Relaxed crystal structures

KCaYSe3 (P21/m), relaxed in r2SCAN+rVV10:
{"group": "P2_1/m", "cell": {"a": 7.305, "b": 4.191, "c": 10.913, "beta": 90.19}, "sites": [["K", "2e", 0.7538, 0.25, 0.0021], ["Y", "2e", 0.4126, 0.25, 0.3346], ["Ca", "2e", 0.0813, 0.25, 0.6615], ["Se", "2e", 0.738, 0.25, 0.5016], ["Se", "2e", 0.0902, 0.25, 0.2013], ["Se", "2e", 0.4232, 0.25, 0.7977]]}

KNaY2Se4 (R-3m), relaxed in r2SCAN+rVV10:
{"group": "R-3m", "cell": {"a": 4.145, "c": 43.272}, "sites": [["K", "3a", 0, 0, 0], ["Na", "3b", 0, 0, 0.5], ["Y", "6c", 0, 0, 0.2455], ["Se", "6c", 0, 0, 0.1245], ["Se", "6c", 0, 0, 0.3845]]}
